Relaxed structures from a DFT study of CH3NH2 adsorbed on Si-terminated C49-TiSi2(021) (axes a < c < b)

They can include metastable forms and reference structures, such as a clean host or a free molecule. Learned potentials proposed many of the starting structures, and made any amorphous part.

A slab (CH5NSi60Ti30), relaxed in rev-vdW-DF2 with the first 50 atoms held:
97
Lattice="11.7086 0 0 -1.6479 11.592 0 0 0 25" pbc="T T F"
Si 1.822 2.099 6
Si 10.859 4.418 6
Si 8.188 6.736 6
Si 5.517 9.055 6
Si 2.845 11.373 6
Si 8.806 2.053 6.371
Si 6.135 4.371 6.371
Si 3.464 6.689 6.371
Si 0.793 9.008 6.371
Si 9.83 11.326 6.371
Ti 7.108 0.096 7.026
Ti 4.437 2.414 7.026
Ti 1.766 4.732 7.026
Ti -0.906 7.051 7.026
Ti 8.132 9.369 7.026
Ti 11.299 2.226 7.299
Ti 8.627 4.544 7.299
Ti 5.956 6.863 7.299
Ti 3.285 9.181 7.299
Ti 0.614 11.499 7.299
Si 9.6 0.269 7.954
Si 6.929 2.587 7.954
Si 4.258 4.906 7.954
Si 1.586 7.224 7.954
Si -1.085 9.543 7.954
Si 4.876 0.222 8.325
Si 2.205 2.541 8.325
Si -0.466 4.859 8.325
Si 8.571 7.177 8.325
Si 5.9 9.496 8.325
Si 0.732 0.844 9.162
Si 9.77 3.162 9.162
Si 7.098 5.481 9.162
Si 4.427 7.799 9.162
Si 1.756 10.117 9.162
Si 7.717 0.797 9.533
Si 5.045 3.115 9.533
Si 2.374 5.434 9.533
Si -0.297 7.752 9.533
Si 8.74 10.07 9.533
Ti 3.347 1.158 10.188
Ti 0.676 3.477 10.188
Ti 9.713 5.795 10.188
Ti 7.042 8.114 10.188
Ti 4.371 10.432 10.188
Ti 10.209 0.97 10.46
Ti 7.538 3.289 10.46
Ti 4.866 5.607 10.46
Ti 2.195 7.926 10.46
Ti -0.476 10.244 10.46
Si 5.843 1.338 11.134
Si 3.185 3.655 11.128
Si 0.497 5.968 11.138
Si 9.538 8.299 11.13
Si 6.868 10.609 11.133
Si 1.148 1.307 11.501
Si 10.153 3.607 11.482
Si 7.501 5.955 11.507
Si 4.846 8.283 11.514
Si 2.177 10.601 11.513
Si 8.704 1.937 12.338
Si 6.031 4.261 12.326
Si 3.381 6.586 12.314
Si 0.703 8.913 12.312
Si 9.736 11.207 12.321
Si 3.928 1.824 12.818
Si 1.297 4.131 12.822
Si 10.276 6.521 12.831
Si 7.617 8.782 12.814
Si 4.955 11.105 12.802
Ti 11.257 2.146 13.295
Ti 8.569 4.5 13.327
Ti 5.905 6.811 13.339
Ti 3.249 9.138 13.338
Ti 0.57 11.444 13.334
Ti 1.136 6.713 13.531
Ti 6.462 2.05 13.608
Ti 3.786 4.368 13.617
Ti 10.156 9.009 13.613
Ti 7.486 11.322 13.608
Si -0.632 4.65 14.169
Si 4.806 0.127 14.363
Si 2.121 2.409 14.368
Si 8.466 7.085 14.374
Si 5.817 9.415 14.363
Si 6.223 4.468 14.643
Si 3.531 6.793 14.63
Si 0.887 9.103 14.625
Si 9.917 11.432 14.637
Si 8.907 2.165 14.655
H 0.778 4.245 16.129
N -0.21 4.561 16.092
H 10.932 3.776 16.448
H 0.237 6.578 16.555
H 10.248 6.104 16.82
C -0.418 5.779 16.927
H -0.188 5.562 17.979

A slab (CH5NSi60Ti30), relaxed in rev-vdW-DF2 with the first 50 atoms held:
97
Lattice="11.7086 0 0 -1.6479 11.592 0 0 0 25" pbc="T T F"
Si 1.822 2.099 6
Si 10.859 4.418 6
Si 8.188 6.736 6
Si 5.517 9.055 6
Si 2.845 11.373 6
Si 8.806 2.053 6.371
Si 6.135 4.371 6.371
Si 3.464 6.689 6.371
Si 0.793 9.008 6.371
Si 9.83 11.326 6.371
Ti 7.108 0.096 7.026
Ti 4.437 2.414 7.026
Ti 1.766 4.732 7.026
Ti -0.906 7.051 7.026
Ti 8.132 9.369 7.026
Ti 11.299 2.226 7.299
Ti 8.627 4.544 7.299
Ti 5.956 6.863 7.299
Ti 3.285 9.181 7.299
Ti 0.614 11.499 7.299
Si 9.6 0.269 7.954
Si 6.929 2.587 7.954
Si 4.258 4.906 7.954
Si 1.586 7.224 7.954
Si -1.085 9.543 7.954
Si 4.876 0.222 8.325
Si 2.205 2.541 8.325
Si -0.466 4.859 8.325
Si 8.571 7.177 8.325
Si 5.9 9.496 8.325
Si 0.732 0.844 9.162
Si 9.77 3.162 9.162
Si 7.098 5.481 9.162
Si 4.427 7.799 9.162
Si 1.756 10.117 9.162
Si 7.717 0.797 9.533
Si 5.045 3.115 9.533
Si 2.374 5.434 9.533
Si -0.297 7.752 9.533
Si 8.74 10.07 9.533
Ti 3.347 1.158 10.188
Ti 0.676 3.477 10.188
Ti 9.713 5.795 10.188
Ti 7.042 8.114 10.188
Ti 4.371 10.432 10.188
Ti 10.209 0.97 10.46
Ti 7.538 3.289 10.46
Ti 4.866 5.607 10.46
Ti 2.195 7.926 10.46
Ti -0.476 10.244 10.46
Si 5.84 1.337 11.135
Si 3.182 3.654 11.129
Si 0.499 5.971 11.117
Si 9.536 8.302 11.129
Si 6.868 10.607 11.135
Si 1.145 1.305 11.505
Si 10.149 3.6 11.484
Si 7.497 5.954 11.506
Si 4.849 8.284 11.514
Si 2.177 10.604 11.514
Si 8.697 1.926 12.33
Si 6.024 4.261 12.325
Si 3.387 6.587 12.311
Si 0.703 8.917 12.311
Si 9.737 11.2 12.325
Si 3.92 1.824 12.822
Si 1.294 4.138 12.818
Si 10.281 6.501 12.817
Si 7.62 8.774 12.822
Si 4.954 11.104 12.804
Ti 11.259 2.141 13.318
Ti 8.55 4.493 13.319
Ti 5.902 6.81 13.343
Ti 3.248 9.139 13.337
Ti 0.569 11.438 13.343
Ti 1.144 6.714 13.488
Ti 6.455 2.051 13.611
Ti 3.776 4.37 13.617
Ti 10.161 8.99 13.617
Ti 7.489 11.316 13.611
Si 11.035 4.621 14.145
Si 4.805 0.127 14.363
Si 2.109 2.429 14.376
Si 8.475 7.066 14.377
Si 5.815 9.411 14.363
Si 8.893 2.152 14.643
Si 6.211 4.47 14.643
Si 3.523 6.797 14.631
Si 0.89 9.082 14.63
Si 9.918 11.415 14.643
N -0.233 5.115 16.002
H 0.793 5.014 16.093
H -0.444 6.125 16.089
H 11.029 3.288 16.966
H 9.7 4.486 16.957
C 10.781 4.351 17.081
H -0.606 4.713 18.066

A slab (CH5NSi60Ti30), relaxed in rev-vdW-DF2 with the first 50 atoms held:
97
Lattice="11.7086 0 0 -1.6479 11.592 0 0 0 25" pbc="T T F"
Si 1.822 2.099 6
Si 10.859 4.418 6
Si 8.188 6.736 6
Si 5.517 9.055 6
Si 2.845 11.373 6
Si 8.806 2.053 6.371
Si 6.135 4.371 6.371
Si 3.464 6.689 6.371
Si 0.793 9.008 6.371
Si 9.83 11.326 6.371
Ti 7.108 0.096 7.026
Ti 4.437 2.414 7.026
Ti 1.766 4.732 7.026
Ti -0.906 7.051 7.026
Ti 8.132 9.369 7.026
Ti 11.299 2.226 7.299
Ti 8.627 4.544 7.299
Ti 5.956 6.863 7.299
Ti 3.285 9.181 7.299
Ti 0.614 11.499 7.299
Si 9.6 0.269 7.954
Si 6.929 2.587 7.954
Si 4.258 4.906 7.954
Si 1.586 7.224 7.954
Si -1.085 9.543 7.954
Si 4.876 0.222 8.325
Si 2.205 2.541 8.325
Si -0.466 4.859 8.325
Si 8.571 7.177 8.325
Si 5.9 9.496 8.325
Si 0.732 0.844 9.162
Si 9.77 3.162 9.162
Si 7.098 5.481 9.162
Si 4.427 7.799 9.162
Si 1.756 10.117 9.162
Si 7.717 0.797 9.533
Si 5.045 3.115 9.533
Si 2.374 5.434 9.533
Si -0.297 7.752 9.533
Si 8.74 10.07 9.533
Ti 3.347 1.158 10.188
Ti 0.676 3.477 10.188
Ti 9.713 5.795 10.188
Ti 7.042 8.114 10.188
Ti 4.371 10.432 10.188
Ti 10.209 0.97 10.46
Ti 7.538 3.289 10.46
Ti 4.866 5.607 10.46
Ti 2.195 7.926 10.46
Ti -0.476 10.244 10.46
Si 5.845 1.339 11.136
Si 3.173 3.655 11.138
Si 0.5 5.973 11.14
Si 9.538 8.292 11.138
Si 6.869 10.612 11.136
Si 1.148 1.321 11.515
Si 10.181 3.636 11.511
Si 7.512 5.959 11.515
Si 4.843 8.277 11.515
Si 2.17 10.596 11.515
Si 8.703 1.933 12.287
Si 6.044 4.263 12.332
Si 3.37 6.582 12.328
Si 0.699 8.899 12.328
Si 9.736 11.22 12.332
Si 3.927 1.825 12.823
Si 1.252 4.138 12.816
Si 10.287 6.459 12.817
Si 7.62 8.781 12.822
Si 4.947 11.096 12.812
Ti 11.245 2.172 13.321
Ti 8.581 4.484 13.321
Ti 5.908 6.81 13.34
Ti 3.237 9.126 13.334
Ti 0.568 11.444 13.34
Ti 6.491 2.042 13.608
Ti 3.791 4.364 13.614
Ti 1.114 6.68 13.617
Ti 10.153 9.004 13.614
Ti 7.474 11.351 13.608
Si 4.805 0.136 14.37
Si 2.117 2.439 14.367
Si -0.565 4.745 14.359
Si 8.483 7.076 14.367
Si 5.824 9.412 14.37
Si 6.227 4.462 14.649
Si 3.541 6.785 14.642
Si 0.876 9.097 14.642
Si 9.907 11.43 14.649
Si 8.873 2.129 14.675
N 9.249 2.554 16.621
H 10.269 2.497 16.745
H 8.988 3.538 16.766
H 8.832 0.619 17.342
H 7.453 1.743 17.366
C 8.53 1.652 17.556
H 8.753 1.903 18.601

A slab (CH5NSi60Ti30), relaxed in rev-vdW-DF2 with the first 50 atoms held:
97
Lattice="11.7086 0 0 -1.6479 11.592 0 0 0 25" pbc="T T F"
Si 1.822 2.099 6
Si 10.859 4.418 6
Si 8.188 6.736 6
Si 5.517 9.055 6
Si 2.845 11.373 6
Si 8.806 2.053 6.371
Si 6.135 4.371 6.371
Si 3.464 6.689 6.371
Si 0.793 9.008 6.371
Si 9.83 11.326 6.371
Ti 7.108 0.096 7.026
Ti 4.437 2.414 7.026
Ti 1.766 4.732 7.026
Ti -0.906 7.051 7.026
Ti 8.132 9.369 7.026
Ti 11.299 2.226 7.299
Ti 8.627 4.544 7.299
Ti 5.956 6.863 7.299
Ti 3.285 9.181 7.299
Ti 0.614 11.499 7.299
Si 9.6 0.269 7.954
Si 6.929 2.587 7.954
Si 4.258 4.906 7.954
Si 1.586 7.224 7.954
Si -1.085 9.543 7.954
Si 4.876 0.222 8.325
Si 2.205 2.541 8.325
Si -0.466 4.859 8.325
Si 8.571 7.177 8.325
Si 5.9 9.496 8.325
Si 0.732 0.844 9.162
Si 9.77 3.162 9.162
Si 7.098 5.481 9.162
Si 4.427 7.799 9.162
Si 1.756 10.117 9.162
Si 7.717 0.797 9.533
Si 5.045 3.115 9.533
Si 2.374 5.434 9.533
Si -0.297 7.752 9.533
Si 8.74 10.07 9.533
Ti 3.347 1.158 10.188
Ti 0.676 3.477 10.188
Ti 9.713 5.795 10.188
Ti 7.042 8.114 10.188
Ti 4.371 10.432 10.188
Ti 10.209 0.97 10.46
Ti 7.538 3.289 10.46
Ti 4.866 5.607 10.46
Ti 2.195 7.926 10.46
Ti -0.476 10.244 10.46
Si 5.844 1.339 11.134
Si 0.502 5.975 11.133
Si 9.536 8.292 11.135
Si 6.869 10.608 11.134
Si 3.178 3.658 11.175
Si 1.138 1.312 11.508
Si 10.186 3.641 11.5
Si 7.499 5.95 11.51
Si 4.835 8.26 11.508
Si 2.17 10.598 11.498
Si 8.714 1.946 12.319
Si 6.008 4.259 12.338
Si 3.371 6.545 12.337
Si 0.699 8.901 12.318
Si 9.729 11.209 12.319
Si 3.941 1.819 12.842
Si 1.252 4.16 12.828
Si 10.295 6.466 12.812
Si 7.617 8.776 12.815
Si 4.957 11.101 12.804
Ti 11.232 2.171 13.316
Ti 8.6 4.489 13.311
Ti 5.904 6.804 13.348
Ti 3.233 9.15 13.3
Ti 0.567 11.425 13.312
Ti 6.476 2.05 13.612
Ti 1.12 6.701 13.613
Ti 10.156 9.001 13.611
Ti 7.483 11.322 13.611
Ti 3.778 4.342 13.836
Si 2.006 2.324 14.243
Si 4.818 0.107 14.367
Si -0.551 4.777 14.375
Si 8.492 7.077 14.368
Si 5.812 9.404 14.367
Si 8.894 2.15 14.636
Si 6.306 4.489 14.63
Si 3.553 6.897 14.624
Si 0.877 9.111 14.633
Si 9.908 11.414 14.633
N 3.531 4.2 16.166
H 2.526 4.374 16.297
H 4.003 5.035 16.53
H 3.432 2.132 16.612
H 5.022 2.879 16.867
C 3.942 3.032 16.982
H 3.699 3.178 18.046

A slab (CH5NSi60Ti30), relaxed in rev-vdW-DF2 with the first 50 atoms held:
97
Lattice="11.7086 0 0 -1.6479 11.592 0 0 0 25" pbc="T T F"
Si 1.822 2.099 6
Si 10.859 4.418 6
Si 8.188 6.736 6
Si 5.517 9.055 6
Si 2.845 11.373 6
Si 8.806 2.053 6.371
Si 6.135 4.371 6.371
Si 3.464 6.689 6.371
Si 0.793 9.008 6.371
Si 9.83 11.326 6.371
Ti 7.108 0.096 7.026
Ti 4.437 2.414 7.026
Ti 1.766 4.732 7.026
Ti -0.906 7.051 7.026
Ti 8.132 9.369 7.026
Ti 11.299 2.226 7.299
Ti 8.627 4.544 7.299
Ti 5.956 6.863 7.299
Ti 3.285 9.181 7.299
Ti 0.614 11.499 7.299
Si 9.6 0.269 7.954
Si 6.929 2.587 7.954
Si 4.258 4.906 7.954
Si 1.586 7.224 7.954
Si -1.085 9.543 7.954
Si 4.876 0.222 8.325
Si 2.205 2.541 8.325
Si -0.466 4.859 8.325
Si 8.571 7.177 8.325
Si 5.9 9.496 8.325
Si 0.732 0.844 9.162
Si 9.77 3.162 9.162
Si 7.098 5.481 9.162
Si 4.427 7.799 9.162
Si 1.756 10.117 9.162
Si 7.717 0.797 9.533
Si 5.045 3.115 9.533
Si 2.374 5.434 9.533
Si -0.297 7.752 9.533
Si 8.74 10.07 9.533
Ti 3.347 1.158 10.188
Ti 0.676 3.477 10.188
Ti 9.713 5.795 10.188
Ti 7.042 8.114 10.188
Ti 4.371 10.432 10.188
Ti 10.209 0.97 10.46
Ti 7.538 3.289 10.46
Ti 4.866 5.607 10.46
Ti 2.195 7.926 10.46
Ti -0.476 10.244 10.46
Si 5.843 1.337 11.138
Si 3.174 3.657 11.136
Si 0.503 5.976 11.136
Si 9.539 8.292 11.138
Si 6.866 10.61 11.14
Si 1.147 1.321 11.515
Si 10.184 3.64 11.515
Si 7.514 5.958 11.515
Si 4.838 8.273 11.512
Si 2.17 10.596 11.516
Si 8.713 1.944 12.328
Si 6.042 4.265 12.332
Si 3.36 6.569 12.288
Si 0.7 8.9 12.332
Si 9.736 11.219 12.328
Si 3.925 1.825 12.822
Si 1.252 4.141 12.813
Si 10.293 6.462 12.822
Si 7.618 8.775 12.817
Si 4.944 11.095 12.816
Ti 11.251 2.171 13.334
Ti 8.582 4.489 13.34
Ti 5.903 6.808 13.321
Ti 3.239 9.12 13.321
Ti 0.565 11.447 13.34
Ti 6.458 2.049 13.614
Ti 3.779 4.395 13.608
Ti 1.149 6.679 13.608
Ti 10.157 9.001 13.614
Ti 7.48 11.317 13.617
Si 4.788 0.12 14.367
Si 2.129 2.457 14.37
Si -0.539 4.773 14.37
Si 8.483 7.076 14.366
Si 5.8 9.383 14.359
Si 8.89 2.142 14.642
Si 6.212 4.474 14.649
Si 0.885 9.099 14.648
Si 9.907 11.422 14.642
Si 3.532 6.763 14.676
N 3.912 7.196 16.62
H 3.868 8.22 16.709
H 4.889 6.927 16.794
H 1.958 6.826 17.314
H 3.064 5.435 17.409
C 2.982 6.519 17.56
H 3.215 6.776 18.602
